Relaxed point defects in In3GaBi4 (P-43m)

Each is one defect in a periodic cell, named by the atoms that it adds and removes. Nearby atoms may have rearranged, and its site needn't be the most stable one. Unless it was free, the lattice is the bulk crystal's, which may come from another functional.

One In vacancy (Bi24Ga6In17), relaxed in r2SCAN+rVV10:
47
Lattice="-6.3721 0 -12.7442 -12.7442 -6.3721 -6.3721 -25.4885 0 -12.7442" pbc="T T T"
Bi -39.7 -4.927 -26.673
In -35.32 -3.237 -25.401
Bi -37.155 -5.142 -24.038
Bi -30.677 -5.427 -23.602
In -25.646 -3.187 -22.159
In -32.09 -3.311 -22.082
Ga -28.874 -3.384 -22.007
In -28.848 -0.127 -21.931
Bi -26.907 -5.105 -20.254
Bi -24.128 -1.415 -20.32
Bi -33.66 -5.015 -20.231
Bi -30.758 -1.499 -20.156
In -22.353 -3.359 -18.981
In -28.913 -3.425 -18.87
Bi -30.843 -5.571 -18.104
Bi -26.921 -1.433 -17.831
Bi -24.298 -5.077 -17.601
Bi -20.658 -1.48 -17.396
Bi -17.883 -4.733 -17.221
In -31.904 -3.636 -16.223
Ga -15.742 -3.301 -15.865
Ga -28.729 -3.245 -15.926
In -25.623 -3.155 -15.808
Ga -22.452 -3.33 -15.68
In -22.665 -0.116 -15.713
In -16.141 -0.466 -15.271
Bi -19.015 -2.823 -15.15
Bi -11.565 -1.58 -14.412
Bi -27.145 -5.062 -14.124
Bi -20.594 -5.169 -13.873
Bi -24.339 -1.563 -13.726
In -16.087 -2.693 -13.007
In -22.56 -3.547 -12.4
Bi -17.68 -4.687 -11.409
Bi -14.043 -1.286 -11.366
Bi -7.92 -1.49 -11.269
Bi -20.81 -1.434 -11.211
In -16.155 -0.054 -9.697
In -15.941 -6.343 -9.589
Ga -15.958 -3.132 -9.477
Ga -9.824 -3.266 -9.429
In -12.922 -3.246 -9.409
In -9.742 -0.108 -9.377
Bi -14.139 -5.198 -7.563
Bi -11.767 -1.246 -7.548
In -9.801 -2.948 -6.209
Bi -7.828 -1.314 -4.758

One Ga vacancy (Bi24Ga5In18), relaxed in r2SCAN+rVV10:
47
Lattice="-6.3721 0 -12.7442 -12.7442 -6.3721 -6.3721 -25.4885 0 -12.7442" pbc="T T T"
In -41.419 -6.078 -28.675
Bi -39.507 -5.002 -26.744
In -34.988 -3.154 -25.476
Bi -36.85 -4.951 -24.103
Bi -30.466 -4.933 -24.097
In -31.873 -3.128 -22.259
Ga -28.675 -3.1 -22.302
In -35.007 -6.295 -22.236
Bi -26.883 -4.933 -20.508
Bi -30.474 -1.25 -20.498
Bi -24.151 -1.274 -20.494
Bi -33.173 -4.962 -20.371
In -22.362 -3.154 -19.129
In -28.652 -3.055 -19.107
Bi -24.285 -5.027 -17.914
Bi -17.842 -5.002 -17.861
Bi -20.503 -1.308 -17.785
Bi -26.764 -1.274 -17.746
Bi -30.427 -4.851 -17.621
In -22.416 -6.281 -16.02
Ga -22.297 -3.097 -15.983
In -18.904 -3.045 -15.958
In -25.488 -3.216 -15.93
Ga -28.68 -3.097 -15.877
In -12.957 -3.045 -15.903
In -15.93 -0.115 -15.93
In -28.561 -6.281 -15.84
Bi -20.549 -4.851 -14.239
Bi -24.213 -1.274 -14.114
Bi -11.357 -1.308 -14.076
Bi -17.867 -1.152 -13.991
Bi -26.691 -5.027 -13.946
In -15.96 -3.101 -12.927
In -22.325 -3.055 -12.754
Bi -17.803 -4.962 -11.489
Bi -20.503 -1.25 -11.363
Bi -14.119 -1.29 -11.434
Bi -7.709 -1.274 -11.366
Ga -15.944 -3.116 -9.669
In -15.97 -6.295 -9.625
In -19.104 -3.128 -9.602
In -12.744 -3.081 -9.558
Ga -9.544 -3.116 -9.447
Bi -14.127 -4.951 -7.758
Bi -11.37 -1.29 -7.682
In -9.528 -3.101 -6.189
Bi -7.622 -1.152 -5.125

One Bi vacancy (Bi23Ga6In18), relaxed in r2SCAN+rVV10:
47
Lattice="-6.3721 0 -12.7442 -12.7442 -6.3721 -6.3721 -25.4885 0 -12.7442" pbc="T T T"
In -41.952 -5.913 -29.275
In -35.39 -3.14 -25.421
Bi -37.264 -5.076 -24.24
Bi -30.541 -4.95 -24.157
In -32.026 -3.105 -22.377
In -35.417 -6.311 -22.317
Ga -28.735 -3.062 -22.332
In -28.762 -6.228 -22.147
In -25.618 -2.985 -22.136
Bi -30.556 -1.158 -20.752
Bi -33.604 -4.823 -20.521
Bi -26.881 -4.938 -20.318
Bi -24.079 -1.26 -20.316
In -28.848 -3.059 -19.126
In -22.265 -3.183 -18.977
Bi -30.755 -4.942 -17.852
Bi -27.007 -1.255 -17.678
Bi -20.49 -1.359 -17.463
Bi -24.036 -4.857 -17.278
In -28.818 -6.213 -16.011
Ga -28.862 -3.068 -15.891
In -12.926 -3.07 -15.873
Ga -16.245 -3.018 -15.789
In -19.059 -3.246 -15.695
Ga -22.375 -3.016 -15.702
In -25.652 -2.946 -15.69
Bi -14.594 -4.912 -14.291
Bi -27.076 -4.905 -14.014
Bi -11.644 -1.192 -14.049
Bi -18.006 -1.04 -13.892
Bi -20.182 -5.157 -13.754
Bi -24.284 -1.179 -13.786
In -22.226 -3.163 -12.806
In -15.96 -2.787 -12.687
Bi -8.124 -1.272 -11.292
Bi -20.586 -1.19 -11.34
Bi -13.986 -1.139 -11.303
Bi -17.621 -4.708 -11.149
In -12.928 -3.232 -9.484
Ga -9.835 -3.078 -9.45
Ga -15.898 -2.999 -9.427
In -15.896 -6.237 -9.262
In -9.571 -0.013 -9.005
Bi -13.941 -5.086 -7.397
Bi -11.656 -1.506 -7.427
In -10.274 -3.712 -5.926
Bi -8.25 -1.583 -5.015

One interstitial H atom (Bi16Ga4HIn12), relaxed in r2SCAN+rVV10 with the lattice free:
33
Lattice="6.371 6.3715 -6.357 -6.371 6.357 -6.3715 -6.3564 6.3718 6.3718" pbc="T T T"
Ga -3.196 9.53 -9.508
Bi 1.3 11.403 -7.702
Bi -1.323 14.027 -7.702
In -3.271 9.456 -6.365
In 3.164 9.554 -6.363
In -3.172 15.891 -6.364
Bi -5.223 7.503 -5.227
Bi 1.323 7.639 -5.091
Bi -1.38 11.346 -5.052
Bi -5.085 14.048 -5.089
H -3.79 8.94 -3.79
In -3.271 6.365 -3.274
In -6.363 9.456 -3.274
Ga -3.196 3.222 -3.201
In 3.164 6.367 -3.176
Ga -9.504 9.53 -3.201
In 0.078 9.509 -3.221
In -3.217 12.802 -3.218
In -6.359 15.891 -3.175
Ga -2.848 9.879 -2.851
Bi -1.38 7.678 -1.384
Bi -5.052 11.348 -1.382
Bi 1.354 11.378 -1.352
Bi -1.348 14.081 -1.353
Bi 1.3 5.028 -1.327
Bi -7.698 14.027 -1.327
In -3.217 9.512 0.072
Bi -1.323 5.028 1.296
Bi -5.085 7.641 1.318
Bi -7.698 11.403 1.297
Bi -1.348 11.378 1.351
In -3.172 6.367 3.16
In -6.359 9.555 3.16

One interstitial Li atom (Bi32Ga8In24Li), relaxed in r2SCAN+rVV10 with the lattice free:
65
Lattice="12.9402 0 0 0 12.2775 -0.0056 0 -0.0057 13.0056" pbc="T T T"
In 3.685 3.088 0.003
Bi 7.737 0.969 1.008
Bi 5.297 5.282 1.133
Bi 11.746 11.42 1.125
Bi 1.137 7.037 1.176
Bi 1.515 1.653 1.52
Bi 11.467 4.477 1.602
Bi 8.023 7.814 1.561
Bi 4.847 10.459 1.565
In 6.509 3.114 2.716
In 0.022 9.276 2.737
In 3.193 -0.001 3.248
Li 6.262 -0.001 3.248
In 9.664 -0.001 3.248
Ga 3.191 3.352 3.17
In 3.223 6.137 3.246
In 9.718 6.137 3.246
Ga 9.75 9.458 3.228
Ga 9.75 2.816 3.263
Ga 3.191 8.923 3.321
In 0.022 2.999 3.755
In 6.509 9.16 3.775
Bi 4.847 1.816 4.926
Bi 8.023 4.461 4.93
Bi 11.467 7.798 4.89
Bi 1.515 10.621 4.971
Bi 1.137 5.238 5.316
Bi 11.746 0.854 5.366
Bi 5.297 6.992 5.358
Bi 7.737 11.306 5.484
In 10.159 3.062 6.507
In 9.335 9.051 6.527
In 3.685 9.187 6.488
In 2.695 3.105 6.595
Bi 5.279 11.397 7.625
Bi 1.13 0.867 7.669
Bi 11.775 5.24 7.664
Bi 7.593 6.99 7.679
Bi 7.951 1.695 8.036
Bi 1.501 7.811 8.027
Bi 4.895 4.448 8.105
Bi 11.351 10.613 8.092
In 6.458 9.225 9.233
In 12.929 3.059 9.283
Ga 9.692 3.321 9.703
In 3.166 6.135 9.748
In 9.698 6.134 9.748
Ga 3.234 9.464 9.678
In 3.212 -0.004 9.751
In 9.598 -0.004 9.751
Ga 3.234 2.805 9.819
Ga 9.692 8.948 9.794
In 12.929 9.21 10.213
In 6.458 3.044 10.264
Bi 11.351 1.656 11.405
Bi 4.895 7.821 11.392
Bi 1.501 4.458 11.469
Bi 7.951 10.574 11.461
Bi 7.593 5.279 11.818
Bi 11.775 7.029 11.833
Bi 1.13 11.402 11.828
Bi 5.279 0.872 11.872
In 2.695 9.164 12.902
In 9.335 3.218 12.97
In 10.159 9.207 12.99

One interstitial O atom (Bi32Ga8In24O), relaxed in r2SCAN+rVV10 with the lattice free:
65
Lattice="12.3213 -0.1295 -0.0073 -0.1234 12.8973 0.0028 -0.0048 0.0024 12.9728" pbc="T T T"
In 9.075 10.014 0.022
Bi 0.751 7.762 0.907
Bi 7.135 1.034 1.039
Bi 11.295 11.612 1.127
Bi 4.99 5.226 1.343
Bi 10.606 4.905 1.528
Bi 7.677 7.846 1.552
Bi 4.408 11.331 1.558
Bi 1.565 1.615 1.776
In 9.269 -0.087 2.74
In 2.701 6.504 2.694
Ga 2.714 9.568 3.135
Ga 3.592 2.943 3.185
In 6.313 3.036 3.162
Ga 9.052 3.168 3.195
Ga 9.408 9.523 3.202
In 12.222 9.544 3.188
In 6.056 9.598 3.232
In -0.025 3.492 3.351
In 9.111 6.348 3.722
In 2.958 12.769 3.746
O 3.147 3.744 4.8
Bi 10.603 1.518 4.912
Bi 4.314 7.914 4.897
Bi 7.818 11.228 4.909
Bi 1.532 5.234 5.088
Bi 5.458 0.857 5.228
Bi 6.919 5.157 5.3
Bi 11.332 7.492 5.302
Bi 0.763 11.682 5.377
In 9.099 3.574 6.481
In 9.2 9.122 6.536
In 2.961 10.054 6.46
In 3.489 2.555 6.559
Bi 1.003 1.246 7.467
Bi 6.947 7.503 7.549
Bi 11.276 5.187 7.662
Bi 5.135 11.625 7.706
Bi 10.584 11.329 8.016
Bi 7.749 1.455 8.112
Bi 4.417 4.894 8.102
Bi 1.539 7.985 8.125
In 3.043 -0.012 9.195
In 9.06 6.34 9.241
In 12.27 3.057 9.629
Ga 9.431 3.171 9.741
In 6.038 9.467 9.715
In 12.206 9.627 9.749
Ga 3.217 9.723 9.719
Ga 8.864 9.661 9.716
Ga 2.756 3.216 9.799
In 6.091 3.19 9.786
In 9.254 -0.083 10.197
In 2.935 6.429 10.254
Bi 10.468 7.92 11.369
Bi 1.588 11.438 11.447
Bi 4.395 1.481 11.454
Bi 7.785 4.84 11.5
Bi 11.473 1.038 11.778
Bi 0.749 5.23 11.83
Bi 5.202 7.434 11.843
Bi 6.926 11.61 11.754
In 9.321 2.686 12.937
In 3.101 9.231 12.864
In 2.926 3.604 12.969

One interstitial He atom (Bi32Ga8HeIn24), relaxed in r2SCAN+rVV10 with the lattice free:
65
Lattice="12.9207 -0.0527 0.0065 -0.0538 12.3373 0.055 0.0064 0.0538 12.9232" pbc="T T T"
In 2.728 9.288 0.064
Bi 7.728 0.909 1.116
Bi 5.354 5.208 1.166
Bi 1.199 7 1.155
Bi 11.722 11.15 1.236
He 11.513 1.661 1.44
Bi 1.629 1.732 1.601
Bi 7.903 7.806 1.642
Bi 4.905 10.719 1.572
Bi 11.292 4.631 1.664
In 6.508 3.016 2.771
In 0 9.08 2.844
In 3.287 6.167 3.231
Ga 9.646 2.845 3.309
Ga 3.333 3.349 3.251
Ga 3.243 8.998 3.257
Ga 9.676 9.437 3.281
In 3.219 12.333 3.324
In 9.672 12.28 3.283
In 9.551 6.165 3.405
In 0.047 3.231 3.68
In 6.426 9.332 3.755
Bi 1.509 10.603 4.948
Bi 4.964 1.664 4.972
Bi 7.895 4.414 5.057
Bi 11.314 7.804 5.054
Bi 11.835 0.911 5.229
Bi 1.21 5.354 5.347
Bi 5.311 7.097 5.336
Bi 7.582 11.496 5.376
In 10.18 3.019 6.448
In 2.807 3.14 6.457
In 3.662 9.234 6.515
In 9.2 9.329 6.531
Bi 1.22 0.909 7.568
Bi 11.789 5.208 7.602
Bi 7.619 7.094 7.645
Bi 5.268 11.41 7.69
Bi 7.979 1.669 7.994
Bi 4.907 4.567 8.05
Bi 1.495 7.882 8.085
Bi 11.38 10.722 8.051
In 0.055 3.079 9.178
In 6.441 9.231 9.294
Ga 9.704 3.351 9.623
Ga 3.248 2.844 9.71
In 9.725 6.168 9.67
Ga 9.698 9 9.715
In 9.629 12.335 9.738
In 3.189 6.193 9.766
Ga 3.202 9.539 9.753
In 3.196 12.36 9.761
In 6.498 3.146 10.154
In -0.03 9.345 10.221
Bi 11.353 1.732 11.326
Bi 1.531 4.441 11.422
Bi 8.006 10.603 11.448
Bi 4.87 7.881 11.461
Bi 5.385 0.913 11.737
Bi 7.61 5.359 11.75
Bi 11.801 7.004 11.757
Bi 1.095 11.517 11.863
In 3.775 3.083 12.902
In 9.276 3.232 12.909
In 10.112 9.084 12.958

One interstitial C atom (Bi32CGa8In24), relaxed in r2SCAN+rVV10 with the lattice free:
65
Lattice="12.9578 0.0706 -0.0921 0.0705 12.9578 -0.0922 -0.0941 -0.094 12.2107" pbc="T T T"
In 3.412 3.432 0.241
Bi 11.769 5.35 0.718
Bi 5.329 11.789 0.718
Bi 7.52 1.222 0.839
Bi 1.202 7.54 0.839
Bi 8.332 8.352 1.384
Bi 1.539 1.559 1.557
Bi 11.612 11.632 1.652
Bi 5.88 5.9 2.032
C 4.225 4.245 2.192
Ga 9.622 3.159 2.644
Ga 3.139 9.642 2.644
In 6.085 2.792 2.889
In 12.855 3.698 2.889
In 2.772 6.106 2.888
In 10.141 6.522 2.873
In 12.941 9.203 2.93
In 6.502 10.161 2.873
In 3.678 12.875 2.889
In 9.183 12.961 2.93
Ga 9.861 9.881 3.219
Ga 3.073 3.094 3.413
Bi 7.99 4.891 4.233
Bi 4.871 8.01 4.233
Bi 11.361 1.548 4.321
Bi 1.527 11.382 4.32
Bi 11.755 7.593 5.095
Bi 7.573 11.776 5.095
Bi 5.203 1.109 5.165
Bi 1.088 5.223 5.165
In 9.604 9.624 5.967
In 9.697 3.141 6.075
In 3.121 9.717 6.074
In 3.073 3.093 6.169
Bi 11.734 11.754 6.731
Bi 5.214 5.234 6.871
Bi 7.533 7.553 6.894
Bi 1.032 1.052 7.09
Bi 7.852 1.538 7.633
Bi 1.518 7.872 7.633
Bi 11.329 4.926 7.714
Bi 4.905 11.349 7.714
Ga 9.746 9.766 8.736
Ga 3.188 3.208 8.922
In 10.082 0.033 8.969
In 0.012 10.103 8.969
In 6.387 3.702 9.087
In 3.682 6.408 9.087
In 9.203 6.525 9.091
In 6.505 9.223 9.091
In 2.738 -0.014 9.249
In -0.034 2.758 9.249
Ga 9.594 3.203 9.311
Ga 3.183 9.614 9.311
Bi 11.448 8.053 10.367
Bi 8.033 11.468 10.367
Bi 4.88 1.623 10.626
Bi 1.603 4.9 10.626
Bi 11.66 1.125 11.201
Bi 1.105 11.68 11.201
Bi 7.591 5.287 11.254
Bi 5.267 7.611 11.254
In 9.952 9.973 11.978
In 9.601 3.148 12.1
In 3.128 9.621 12.1

One interstitial F atom (Bi32FGa8In24), relaxed in r2SCAN+rVV10 with the lattice free:
65
Lattice="12.3239 0.0632 -0.0199 0.0646 12.9274 -0.0107 -0.0198 -0.0114 12.9709" pbc="T T T"
In 3.112 10.143 -0.004
Bi 5.337 11.738 1.074
Bi 11.52 5.33 1.152
Bi 4.886 5.509 1.229
Bi 7.16 7.673 1.152
Bi 0.734 0.92 1.276
Bi 7.837 1.669 1.502
Bi 1.78 8.002 1.567
Bi 10.621 11.353 1.595
F 2.971 3.7 1.832
In 3.171 12.808 2.74
In 9.342 6.499 2.77
In 6.114 3.553 3.01
In 6.218 9.711 3.224
In 12.073 3.219 3.266
Ga 9.338 3.291 3.265
In 0.06 9.653 3.277
Ga 9.039 9.675 3.331
Ga 3.407 9.6 3.353
Ga 2.415 2.825 3.477
In 3.457 6.503 3.639
In 9.184 0.08 3.683
Bi 4.632 1.668 4.701
Bi 7.823 5.025 4.918
Bi 1.727 11.385 4.939
Bi 10.761 7.977 4.961
Bi 1.172 5.309 5.107
Bi 7.123 11.77 5.285
Bi 11.335 1.163 5.381
Bi 5.367 7.776 5.486
In 9.339 10.19 6.415
In 9.179 2.841 6.489
In 3.218 3.667 6.466
In 3.068 9.27 6.566
Bi 5.38 5.293 7.615
Bi 0.954 7.495 7.607
Bi 7.032 1.187 7.656
Bi 11.482 11.776 7.66
Bi 10.767 4.968 7.885
Bi 1.746 1.562 7.997
Bi 7.926 8.088 8.009
Bi 4.538 11.526 7.958
In 9.241 0.071 9.249
In 3.204 6.484 9.212
Ga 3.409 3.292 9.63
In 6.227 9.824 9.633
Ga 9.572 9.845 9.632
In 0.074 3.27 9.7
Ga 9.071 3.332 9.677
In 0.075 9.569 9.706
Ga 2.891 9.812 9.692
In 6.204 3.197 9.757
In 9.432 6.508 10.055
In 3.109 0.027 10.213
Bi 10.722 1.601 11.341
Bi 4.56 8.098 11.301
Bi 1.779 4.939 11.419
Bi 7.857 11.475 11.403
Bi 7.22 5.341 11.643
Bi 0.949 11.739 11.721
Bi 11.539 7.591 11.8
Bi 5.186 1.249 11.945
In 2.7 2.532 12.838
In 9.357 9.301 12.779
In 9.333 3.727 12.929
